Relaxed structures: Pnma LaCrO3(110) on P63/mmc WSe2(0001)

1 cell of LaCrO3(110) on 6 of WSe2(0001), with [001] along [1-100]; the film is strained by +4.4% and +3.7% in the plane and −2.5% along its normal. The learned potential PET-MAD placed the film on the substrate, for up to three pairs of terminations. DFT then relaxed up to 6 Å on each side of the interface, with the rest of the substrate held and the rest of the film rigid, and the same atoms of each slab alone.

The interface (18 Cr, 18 La, 54 O, 48 Se and 24 W atoms), relaxed in r2SCAN+rVV10:
162
Lattice="0 5.7146 0 -9.8979 0 0 0 0 60.48" pbc="T T F"
Se -8.242 0.946 7.606
Se -4.942 0.946 7.606
Se -1.643 0.946 7.606
Se -9.892 3.803 7.606
Se -6.592 3.803 7.606
Se -3.293 3.803 7.606
W -9.894 1.898 9.27
W -6.595 1.898 9.27
W -3.296 1.898 9.27
W -8.245 4.755 9.27
W -4.945 4.755 9.27
W -1.646 4.755 9.27
Se -8.245 0.945 10.93
Se -4.945 0.945 10.93
Se -1.646 0.945 10.93
Se -9.894 3.803 10.93
Se -6.595 3.803 10.93
Se -3.296 3.803 10.93
Se -6.599 1.905 14.246
Se -3.299 1.905 14.246
Se 0 1.905 14.246
Se -8.248 4.762 14.246
Se -4.949 4.762 14.246
Se -1.65 4.762 14.246
W -8.248 0.952 15.913
W -4.949 0.952 15.913
W -1.65 0.952 15.913
W -6.599 3.81 15.913
W -3.299 3.81 15.913
W 0 3.81 15.913
Se -6.599 1.905 17.579
Se -3.299 1.905 17.579
Se 0 1.905 17.579
Se -8.248 4.762 17.579
Se -4.949 4.762 17.579
Se -1.65 4.762 17.579
Se -8.248 0.952 20.788
Se -4.949 0.952 20.788
Se -1.65 0.952 20.788
Se -6.599 3.81 20.788
Se -3.299 3.81 20.788
Se 0 3.81 20.788
W -6.599 1.905 22.454
W -3.299 1.905 22.454
W 0 1.905 22.454
W -8.248 4.762 22.454
W -4.949 4.762 22.454
W -1.65 4.762 22.454
Se -8.248 0.952 24.12
Se -4.949 0.952 24.12
Se -1.65 0.952 24.12
Se -6.599 3.81 24.12
Se -3.299 3.81 24.12
Se 0 3.81 24.12
Se -1.655 2.8 27.445
Se -6.601 5.673 27.448
Se -3.303 5.665 27.439
Se -0.004 5.665 27.437
Se -8.255 2.811 27.454
Se -4.95 2.812 27.455
W -3.296 1.844 29.113
W -0.014 1.842 29.111
W -6.602 1.859 29.113
W -8.259 4.727 29.112
W -4.945 4.726 29.115
W -1.653 4.71 29.102
Se -8.277 2.818 30.765
Se -4.931 2.82 30.771
Se -1.654 2.806 30.783
Se -6.602 5.657 30.773
Se -3.288 5.659 30.785
Se -0.018 5.659 30.784
La -6.653 1.835 33.495
O -6.621 4.16 33.518
O -4.556 0.65 33.563
O -8.665 0.733 33.628
Cr -8.122 4.811 34.482
Cr -3.455 1.688 34.595
O -2.203 3.056 35.242
La -4.887 4.748 35.4
La -0.07 1.657 35.471
O -4.979 2.327 35.476
O -7.877 2.969 35.523
O -6.991 0.141 35.586
O -2.67 0.372 35.623
O -9.805 4.971 35.569
Cr -1.628 4.53 36.469
Cr -6.612 1.802 36.609
O -0.622 3.135 37.456
O -5.365 0.573 37.617
O -3.321 4.19 37.561
La -8.329 4.563 37.584
O -8.216 1.338 37.689
La -3.19 1.76 37.745
O -6.163 3.38 37.693
O -1.034 0.273 37.826
Cr -9.889 1.752 38.73
Cr -4.933 4.618 38.69
O -8.851 3.26 39.561
La -6.628 1.763 39.723
O -3.744 0.137 39.759
O -1.679 2.152 39.753
O -6.561 5.011 39.831
O -4.462 3.011 39.851
La -1.562 4.621 39.876
O -9.267 0.41 40.049
Cr -3.272 1.735 40.89
Cr -8.224 4.593 40.889
O -7.178 3.058 41.73
O -2.083 0.459 41.93
La -4.991 4.562 41.902
O -4.868 1.318 42.028
O -2.803 3.335 42.018
O -9.884 4.175 41.95
La -9.819 1.707 42.056
O -7.594 0.209 42.218
Cr -6.575 1.734 43.068
Cr -1.627 4.591 43.067
O -5.554 3.26 43.915
O -0.447 0.137 44.113
La -3.331 1.763 44.077
O -8.28 2.152 44.107
O -1.165 3.011 44.206
La -8.163 4.621 44.23
O -3.264 5.011 44.185
O -5.97 0.41 44.403
Cr -9.873 1.735 45.245
Cr -4.927 4.593 45.243
O -3.881 3.058 46.084
O -8.684 0.459 46.284
O -6.587 4.175 46.304
La -1.694 4.562 46.256
O -1.571 1.318 46.382
La -6.522 1.707 46.41
O -9.404 3.335 46.372
O -4.297 0.209 46.572
Cr -3.278 1.734 47.422
Cr -8.228 4.591 47.421
O -6.986 0.121 48.397
La -0.077 1.738 48.399
O -4.936 2.173 48.424
O -2.245 3.203 48.367
O -7.807 2.943 48.559
La -4.843 4.645 48.611
O -9.843 5.032 48.594
O -2.617 0.333 48.723
Cr -6.549 1.673 49.536
Cr -1.601 4.644 49.729
O -0.536 3.17 50.487
O -5.328 0.586 50.584
O -6.152 3.306 50.628
O -8.138 1.073 50.668
La -3.234 1.75 50.69
O -3.376 4.287 50.696
La -8.248 4.399 50.708
O -1.039 0.489 51.042
Cr -9.702 1.768 51.563
Cr -4.908 4.177 51.852
O -4.39 2.526 52.608
O -8.639 2.748 52.646
La -6.463 1.533 52.665
O -6.164 5.018 52.86

The strained slab of Pnma LaCrO3(110) alone (18 Cr, 18 La and 54 O atoms), relaxed in r2SCAN+rVV10:
90
Lattice="0 5.7146 0 -9.8979 0 0 0 0 33.6" pbc="T T F"
La -6.656 1.782 7.218
O -6.636 4.098 7.227
O -4.559 0.625 7.282
O -8.651 0.705 7.36
Cr -8.116 4.767 8.211
Cr -3.461 1.635 8.33
O -2.212 3.001 9.014
La -4.885 4.703 9.139
La -0.059 1.61 9.223
O -4.99 2.285 9.196
O -7.87 2.925 9.243
O -6.988 0.102 9.316
O -2.661 0.319 9.341
O -9.797 4.929 9.303
Cr -1.627 4.502 10.203
Cr -6.613 1.774 10.336
O -0.618 3.125 11.202
O -3.322 4.174 11.294
La -8.323 4.543 11.32
O -5.36 0.554 11.351
O -8.216 1.321 11.42
O -6.158 3.364 11.411
O -1.029 0.269 11.543
La -3.182 1.743 11.467
Cr -4.929 4.607 12.423
Cr -9.888 1.742 12.465
O -8.849 3.246 13.294
O -3.741 0.122 13.492
La -6.625 1.749 13.455
O -1.676 2.138 13.486
O -4.459 2.997 13.584
La -1.56 4.606 13.609
O -6.559 4.996 13.563
O -9.264 0.396 13.782
Cr -3.27 1.72 14.623
Cr -8.221 4.579 14.622
O -7.176 3.043 15.463
La -4.989 4.547 15.635
O -2.081 0.444 15.662
O -9.882 4.16 15.683
O -4.865 1.304 15.761
La -9.816 1.692 15.789
O -2.801 3.32 15.75
O -7.592 0.195 15.951
Cr -6.572 1.719 16.8
Cr -1.624 4.577 16.799
O -5.552 3.246 17.648
O -0.444 0.122 17.846
La -3.328 1.749 17.809
O -8.277 2.138 17.84
O -1.162 2.997 17.938
O -3.262 4.996 17.918
La -8.161 4.606 17.963
O -5.967 0.396 18.136
Cr -9.871 1.72 18.977
Cr -4.925 4.579 18.976
O -3.879 3.043 19.817
O -8.682 0.444 20.016
O -6.585 4.16 20.037
La -1.692 4.547 19.989
O -1.568 1.304 20.115
La -6.52 1.692 20.143
O -9.402 3.32 20.104
O -4.295 0.195 20.305
Cr -3.276 1.719 21.154
Cr -8.226 4.577 21.154
O -6.984 0.106 22.13
La -0.074 1.724 22.132
O -2.242 3.188 22.1
O -4.934 2.158 22.157
O -7.804 2.928 22.292
La -4.84 4.631 22.344
O -9.84 5.017 22.326
O -2.615 0.319 22.455
Cr -6.547 1.658 23.269
Cr -1.598 4.629 23.462
O -0.534 3.155 24.22
O -5.326 0.572 24.317
O -8.136 1.059 24.401
La -3.231 1.736 24.422
O -6.15 3.291 24.361
O -3.374 4.272 24.429
La -8.246 4.385 24.441
O -1.037 0.474 24.775
Cr -9.7 1.754 25.296
Cr -4.906 4.162 25.585
O -4.388 2.511 26.341
La -6.461 1.518 26.398
O -8.636 2.734 26.379
O -6.162 5.004 26.593

The interface (18 Cr, 18 La, 54 O, 48 Se and 24 W atoms), relaxed in r2SCAN+rVV10:
162
Lattice="0 5.7146 0 -9.8979 0 0 0 0 60.48" pbc="T T F"
Se -8.242 0.946 7.551
Se -4.942 0.946 7.551
Se -1.643 0.946 7.551
Se -9.892 3.803 7.551
Se -6.592 3.803 7.551
Se -3.293 3.803 7.551
W -9.894 1.898 9.214
W -6.595 1.898 9.214
W -3.296 1.898 9.214
W -8.245 4.755 9.214
W -4.945 4.755 9.214
W -1.646 4.755 9.214
Se -8.245 0.945 10.875
Se -4.945 0.945 10.875
Se -1.646 0.945 10.875
Se -9.894 3.803 10.875
Se -6.595 3.803 10.875
Se -3.296 3.803 10.875
Se -6.599 1.905 14.191
Se -3.299 1.905 14.191
Se 0 1.905 14.191
Se -8.248 4.762 14.191
Se -4.949 4.762 14.191
Se -1.65 4.762 14.191
W -8.248 0.952 15.857
W -4.949 0.952 15.857
W -1.65 0.952 15.857
W -6.599 3.81 15.857
W -3.299 3.81 15.857
W 0 3.81 15.857
Se -6.599 1.905 17.523
Se -3.299 1.905 17.523
Se 0 1.905 17.523
Se -8.248 4.762 17.523
Se -4.949 4.762 17.523
Se -1.65 4.762 17.523
Se -8.248 0.952 20.732
Se -4.949 0.952 20.732
Se -1.65 0.952 20.732
Se -6.599 3.81 20.732
Se -3.299 3.81 20.732
Se 0 3.81 20.732
W -6.599 1.905 22.399
W -3.299 1.905 22.399
W 0 1.905 22.399
W -8.248 4.762 22.399
W -4.949 4.762 22.399
W -1.65 4.762 22.399
Se -8.248 0.952 24.065
Se -4.949 0.952 24.065
Se -1.65 0.952 24.065
Se -6.599 3.81 24.065
Se -3.299 3.81 24.065
Se 0 3.81 24.065
Se -3.313 1.907 27.348
Se -4.961 4.771 27.343
Se -1.663 4.771 27.341
Se -6.609 1.918 27.357
Se -0.015 1.917 27.358
Se -8.26 4.778 27.351
W -1.671 0.949 29.017
W -8.26 0.964 29.017
W -4.956 0.951 29.018
W -6.606 3.832 29.019
W -3.311 3.817 29.009
W -0.018 3.833 29.018
Se -6.594 1.926 30.676
Se -3.313 1.912 30.687
Se -0.034 1.925 30.671
Se -8.26 4.768 30.682
Se -4.949 4.766 30.689
Se -1.673 4.767 30.69
La -8.32 0.977 33.468
O -8.286 3.299 33.493
O -6.213 5.534 33.504
O -0.437 5.605 33.619
Cr -9.796 3.955 34.477
Cr -5.079 0.786 34.553
La -6.582 3.883 35.341
O -3.786 2.074 35.381
La -1.646 0.795 35.54
O -6.579 1.45 35.471
O -8.662 5.017 35.531
O -4.384 5.107 35.53
O -9.46 2.145 35.561
O -1.541 4.096 35.564
Cr -3.243 3.694 36.466
Cr -8.244 0.905 36.616
O -7.035 5.297 37.469
O -9.869 0.45 37.648
La -4.884 0.92 37.636
O -2.151 2.45 37.606
O -4.893 3.356 37.636
La -9.872 3.68 37.666
O -2.763 5.311 37.676
O -7.699 2.383 37.796
Cr -1.601 0.871 38.722
Cr -6.57 3.799 38.694
O -5.529 5.264 39.554
La -3.306 3.767 39.716
O -8.255 4.156 39.747
O -3.239 1.3 39.824
O -0.422 2.14 39.753
O -1.14 5.015 39.845
La -8.138 0.91 39.87
O -5.945 2.414 40.043
Cr -4.902 0.882 40.883
Cr -9.848 3.738 40.884
O -3.856 5.061 41.723
O -6.562 0.464 41.944
La -1.669 0.851 41.895
O -8.659 2.462 41.923
O -1.546 3.322 42.022
La -6.497 3.711 42.049
O -9.379 5.338 42.011
O -4.272 2.213 42.211
Cr -8.203 0.88 43.06
Cr -3.253 3.738 43.061
O -2.233 5.264 43.909
O -7.023 2.14 44.107
La -0.009 3.767 44.07
O -4.958 4.156 44.101
La -4.841 0.91 44.224
O -9.84 1.3 44.178
O -7.741 5.015 44.199
O -2.648 2.414 44.397
Cr -1.605 0.882 45.237
Cr -6.552 3.738 45.238
O -0.559 5.061 46.077
La -8.271 0.851 46.25
O -3.265 0.464 46.298
O -5.362 2.462 46.277
O -8.147 3.322 46.376
La -3.2 3.711 46.403
O -6.082 5.338 46.365
O -0.976 2.213 46.566
Cr -4.906 0.88 47.414
Cr -9.854 3.738 47.415
O -8.723 5.149 48.257
La -1.628 0.886 48.494
O -6.53 1.343 48.46
O -3.766 2.161 48.503
La -6.561 3.786 48.504
O -1.655 4.166 48.5
O -4.362 5.027 48.585
O -9.38 2.256 48.694
Cr -8.181 0.854 49.492
Cr -3.246 3.756 49.751
O -7.055 5.381 50.514
O -9.828 0.232 50.618
La -4.942 0.854 50.593
O -2.063 2.421 50.568
O -7.742 2.39 50.686
O -5.002 3.435 50.687
La -9.796 3.542 50.792
O -2.725 5.436 50.924
Cr -1.452 0.929 51.58
Cr -6.487 3.273 51.86
La -8.071 0.645 52.647
O -5.978 1.605 52.592
O -0.344 1.796 52.715
O -7.766 4.122 52.845

The strained slab of Pnma LaCrO3(110) alone (18 Cr, 18 La and 54 O atoms), relaxed in r2SCAN+rVV10:
90
Lattice="0 5.7146 0 -9.8979 0 0 0 0 33.6" pbc="T T F"
La -8.34 0.97 7.212
O -8.329 3.277 7.199
O -6.227 5.552 7.232
O -0.445 5.614 7.365
Cr -9.805 3.953 8.213
Cr -5.098 0.77 8.3
O -3.791 2.055 9.135
La -6.592 3.873 9.091
O -6.6 1.447 9.21
La -1.653 0.787 9.289
O -9.458 2.139 9.303
O -1.546 4.09 9.314
O -8.658 5.019 9.254
O -4.408 5.089 9.282
Cr -3.253 3.683 10.213
Cr -8.251 0.898 10.357
O -7.045 5.281 11.209
O -9.882 0.438 11.383
La -4.892 0.907 11.38
O -2.157 2.445 11.357
O -4.904 3.341 11.378
La -9.882 3.67 11.409
O -2.776 5.301 11.42
O -7.708 2.373 11.539
Cr -6.578 3.785 12.439
Cr -1.61 0.859 12.467
O -5.537 5.249 13.298
O -0.429 2.125 13.496
La -3.313 3.752 13.46
O -8.262 4.141 13.491
La -8.145 0.895 13.613
O -3.246 1.285 13.568
O -1.147 5 13.588
O -5.952 2.399 13.786
Cr -4.909 0.867 14.626
Cr -9.856 3.723 14.627
O -3.863 5.046 15.467
La -1.677 0.836 15.639
O -6.57 0.449 15.687
O -8.666 2.447 15.667
O -1.553 3.307 15.765
La -6.504 3.696 15.793
O -9.386 5.323 15.755
O -4.28 2.198 15.955
Cr -8.21 0.866 16.804
Cr -3.26 3.723 16.805
O -2.24 5.249 17.652
La -0.016 3.752 17.814
O -4.965 4.141 17.845
O -9.847 1.285 17.922
O -7.03 2.125 17.851
O -7.748 5 17.943
La -4.848 0.895 17.967
O -2.655 2.399 18.14
Cr -1.612 0.867 18.98
Cr -6.559 3.723 18.982
O -0.566 5.046 19.821
O -3.273 0.449 20.041
La -8.278 0.836 19.993
O -5.37 2.447 20.021
O -8.154 3.307 20.119
La -3.207 3.696 20.147
O -6.09 5.323 20.109
O -0.983 2.198 20.309
Cr -4.913 0.866 21.158
Cr -9.861 3.723 21.159
O -8.73 5.134 22.001
La -1.635 0.871 22.238
O -6.537 1.329 22.204
O -3.773 2.146 22.246
La -6.568 3.771 22.247
O -1.663 4.151 22.243
O -4.369 5.012 22.329
O -9.387 2.241 22.437
Cr -8.188 0.839 23.235
Cr -3.253 3.741 23.494
La -4.95 0.839 24.337
O -2.07 2.406 24.312
O -7.062 5.367 24.258
O -9.835 0.217 24.361
O -7.749 2.375 24.43
O -5.009 3.42 24.431
La -9.803 3.527 24.535
O -2.732 5.421 24.668
Cr -1.46 0.914 25.323
Cr -6.494 3.258 25.604
O -5.985 1.59 26.336
La -8.079 0.63 26.39
O -0.351 1.78 26.459
O -7.773 4.107 26.589

The interface (18 Cr, 18 La, 54 O, 48 Se and 24 W atoms), relaxed in r2SCAN+rVV10:
162
Lattice="0 5.7146 0 -9.8979 0 0 0 0 60.48" pbc="T T F"
Se -8.242 0.946 7.437
Se -4.942 0.946 7.437
Se -1.643 0.946 7.437
Se -9.892 3.803 7.437
Se -6.592 3.803 7.437
Se -3.293 3.803 7.437
W -9.894 1.898 9.101
W -6.595 1.898 9.101
W -3.296 1.898 9.101
W -8.245 4.755 9.101
W -4.945 4.755 9.101
W -1.646 4.755 9.101
Se -8.245 0.945 10.761
Se -4.945 0.945 10.761
Se -1.646 0.945 10.761
Se -9.894 3.803 10.761
Se -6.595 3.803 10.761
Se -3.296 3.803 10.761
Se -6.599 1.905 14.077
Se -3.299 1.905 14.077
Se 0 1.905 14.077
Se -8.248 4.762 14.077
Se -4.949 4.762 14.077
Se -1.65 4.762 14.077
W -8.248 0.952 15.744
W -4.949 0.952 15.744
W -1.65 0.952 15.744
W -6.599 3.81 15.744
W -3.299 3.81 15.744
W 0 3.81 15.744
Se -6.599 1.905 17.41
Se -3.299 1.905 17.41
Se 0 1.905 17.41
Se -8.248 4.762 17.41
Se -4.949 4.762 17.41
Se -1.65 4.762 17.41
Se -8.248 0.952 20.619
Se -4.949 0.952 20.619
Se -1.65 0.952 20.619
Se -6.599 3.81 20.619
Se -3.299 3.81 20.619
Se 0 3.81 20.619
W -6.599 1.905 22.285
W -3.299 1.905 22.285
W 0 1.905 22.285
W -8.248 4.762 22.285
W -4.949 4.762 22.285
W -1.65 4.762 22.285
Se -8.248 0.952 23.952
Se -4.949 0.952 23.952
Se -1.65 0.952 23.952
Se -6.599 3.81 23.952
Se -3.299 3.81 23.952
Se 0 3.81 23.952
Se -6.613 1.965 27.228
Se -3.335 1.963 27.238
Se -0.034 1.96 27.219
Se -8.265 4.821 27.221
Se -4.969 4.821 27.24
Se -1.69 4.821 27.228
W -8.27 1.02 28.882
W -4.976 1.009 28.911
W -1.688 1.009 28.897
W -6.616 3.864 28.899
W -3.327 3.864 28.91
W -0.032 3.874 28.875
Se -0.03 1.961 30.529
Se -8.272 4.836 30.533
Se -6.632 1.966 30.576
Se -3.327 1.96 30.582
Se -4.977 4.816 30.581
Se -1.671 4.821 30.571
La -9.001 3.339 33.382
O -8.863 1.078 33.539
O -6.879 4.452 33.464
O -1.322 2.447 33.736
Cr -0.646 0.835 34.502
Cr -5.764 3.561 34.594
O -9.614 4.725 35.202
La -7.398 0.425 35.322
O -2.265 0.198 35.472
O -4.482 2.308 35.488
O -7.269 2.898 35.507
La -2.265 3.451 35.606
O -5.162 4.989 35.579
O -9.861 1.854 35.906
Cr -3.941 0.631 36.48
Cr -8.918 3.42 36.628
O -7.891 4.945 37.387
O -2.793 1.854 37.62
O -5.545 0.992 37.728
La -5.605 3.41 37.654
O -0.67 3.845 37.663
O -3.458 4.725 37.708
La -0.648 0.572 37.79
O -8.251 2.129 37.957
Cr -7.252 0.58 38.734
Cr -2.309 3.44 38.756
O -6.235 4.774 39.599
O -8.96 0.168 39.791
La -4.011 0.557 39.761
O -1.127 2.183 39.797
O -3.945 3.024 39.869
La -8.843 3.414 39.914
O -1.845 5.023 39.889
O -6.65 1.91 40.087
Cr -0.656 0.586 40.928
Cr -5.607 3.441 40.927
O -4.561 4.977 41.768
La -2.375 3.473 41.94
O -9.365 1.861 41.968
O -7.268 3.86 41.988
La -7.202 0.613 42.094
O -2.251 1.002 42.066
O -0.187 4.7 42.056
O -4.978 2.111 42.256
Cr -3.958 0.586 43.106
Cr -8.908 3.443 43.105
O -2.938 4.774 43.953
O -5.663 0.168 44.146
La -0.714 0.557 44.115
O -7.728 2.183 44.151
O -0.648 3.024 44.223
O -8.446 5.023 44.244
La -5.546 3.414 44.268
O -3.353 1.91 44.441
Cr -7.257 0.586 45.283
Cr -2.31 3.441 45.281
O -1.264 4.977 46.122
O -6.068 1.861 46.322
La -8.976 3.473 46.294
O -3.971 3.86 46.342
La -3.905 0.613 46.448
O -8.852 1.002 46.42
O -6.788 4.7 46.41
O -1.681 2.111 46.61
Cr -0.661 0.586 47.46
Cr -5.611 3.443 47.459
O -9.527 4.786 48.225
La -7.253 0.585 48.43
O -2.397 0.139 48.501
O -7.235 3.03 48.544
O -4.476 2.134 48.561
La -2.325 3.431 48.563
O -5.111 5.014 48.659
O -0.071 1.96 48.79
Cr -8.921 3.536 49.563
Cr -3.911 0.516 49.823
O -7.947 5.081 50.318
La -5.736 3.368 50.628
O -2.681 1.833 50.654
O -0.668 4.093 50.672
La -0.41 0.781 50.873
O -5.698 0.968 50.901
O -3.483 4.526 50.858
O -8.351 2.37 50.976
Cr -2.214 3.401 51.63
Cr -7.122 0.164 51.848
O -6.585 4.229 52.575
O -8.761 0.318 52.745
La -8.909 3.573 52.828
O -1.179 2.807 52.968

The strained slab of Pnma LaCrO3(110) alone (18 Cr, 18 La and 54 O atoms), relaxed in r2SCAN+rVV10:
90
Lattice="0 5.7146 0 -9.8979 0 0 0 0 33.6" pbc="T T F"
La -9.002 3.378 7.015
O -6.915 4.473 7.099
O -8.884 1.129 7.165
O -1.319 2.514 7.39
Cr -0.659 0.89 8.145
Cr -5.786 3.605 8.241
O -9.614 4.755 8.832
La -7.422 0.464 8.966
O -2.269 0.247 9.117
O -4.496 2.357 9.136
O -7.29 2.936 9.144
O -5.178 5.038 9.214
La -2.276 3.499 9.257
O -9.856 1.88 9.552
Cr -3.958 0.674 10.125
Cr -8.929 3.459 10.267
O -7.908 4.987 11.027
O -2.81 1.891 11.267
La -5.615 3.454 11.296
O -0.688 3.883 11.297
O -3.474 4.762 11.344
La -0.661 0.612 11.437
O -5.559 1.028 11.367
O -8.257 2.173 11.6
Cr -7.264 0.622 12.377
Cr -2.323 3.478 12.4
O -6.246 4.815 13.241
O -8.971 0.208 13.433
La -4.023 0.597 13.402
O -1.139 2.223 13.439
O -3.956 3.064 13.511
O -1.857 5.064 13.531
La -8.855 3.454 13.556
O -6.662 1.95 13.729
Cr -0.667 0.626 14.57
Cr -5.619 3.482 14.569
O -4.573 5.017 15.41
O -9.376 1.901 15.609
La -2.386 3.513 15.582
O -7.279 3.9 15.63
La -7.214 0.653 15.736
O -2.263 1.042 15.708
O -0.198 4.74 15.697
O -4.989 2.151 15.898
Cr -3.97 0.626 16.747
Cr -8.92 3.483 16.747
O -2.949 4.815 17.595
O -5.675 0.208 17.787
La -0.726 0.597 17.757
O -7.74 2.223 17.793
O -0.659 3.064 17.865
La -5.558 3.454 17.91
O -8.458 5.064 17.885
O -3.365 1.95 18.083
Cr -7.269 0.626 18.924
Cr -2.322 3.482 18.923
O -1.276 5.017 19.764
La -8.987 3.513 19.936
O -6.079 1.901 19.964
O -3.982 3.9 19.984
La -3.917 0.653 20.09
O -8.864 1.042 20.062
O -6.799 4.74 20.052
O -1.692 2.151 20.252
Cr -0.673 0.626 21.102
Cr -5.623 3.483 21.101
O -9.538 4.826 21.867
O -2.408 0.179 22.143
La -7.264 0.625 22.072
O -4.487 2.174 22.203
O -7.247 3.07 22.186
La -2.336 3.472 22.204
O -5.122 5.054 22.3
O -0.083 2 22.432
Cr -8.933 3.576 23.205
Cr -3.922 0.557 23.465
O -7.959 5.121 23.96
O -2.693 1.873 24.296
La -5.747 3.408 24.27
O -0.679 4.133 24.314
La -0.421 0.821 24.515
O -5.709 1.008 24.543
O -3.495 4.566 24.5
O -8.362 2.41 24.617
Cr -2.226 3.441 25.271
Cr -7.134 0.204 25.489
O -6.597 4.27 26.217
O -8.772 0.358 26.387
La -8.92 3.613 26.47
O -1.19 2.847 26.61
